Relaxed crystal structures

LiIn2PSe2 (I-4m2), relaxed in r2SCAN+rVV10:
{"group": "I-4m2", "cell": {"a": 4.154, "c": 17.831}, "sites": [["Li", "2a", 0, 0, 0], ["In", "4e", 0, 0, 0.3323], ["P", "2c", 0, 0.5, 0.25], ["Se", "4f", 0, 0.5, 0.5798]]}

AuIn2PSe2 (I-4m2), relaxed in r2SCAN+rVV10:
{"group": "I-4m2", "cell": {"a": 4.2, "c": 18.132}, "sites": [["Au", "2a", 0, 0, 0], ["In", "4e", 0, 0, 0.33], ["P", "2c", 0, 0.5, 0.25], ["Se", "4f", 0, 0.5, 0.5835]]}

AgGa2PSe2 (I-4m2), relaxed in r2SCAN+rVV10:
{"group": "I-4m2", "cell": {"a": 3.891, "c": 18.184}, "sites": [["Ag", "2a", 0, 0, 0], ["Ga", "4e", 0, 0, 0.3235], ["P", "2c", 0, 0.5, 0.25], ["Se", "4f", 0, 0.5, 0.5971]]}

NaIn2PSe2 (I-4m2), relaxed in r2SCAN+rVV10:
{"group": "I-4m2", "cell": {"a": 4.17, "c": 19.678}, "sites": [["Na", "2a", 0, 0, 0], ["In", "4e", 0, 0, 0.3243], ["P", "2c", 0, 0.5, 0.25], ["Se", "4f", 0, 0.5, 0.5966]]}

NaGa2PSe2 (I-4m2), relaxed in r2SCAN+rVV10:
{"group": "I-4m2", "cell": {"a": 3.895, "c": 19.171}, "sites": [["Na", "2a", 0, 0, 0], ["Ga", "4e", 0, 0, 0.3196], ["P", "2c", 0, 0.5, 0.25], ["Se", "4f", 0, 0.5, 0.6053]]}
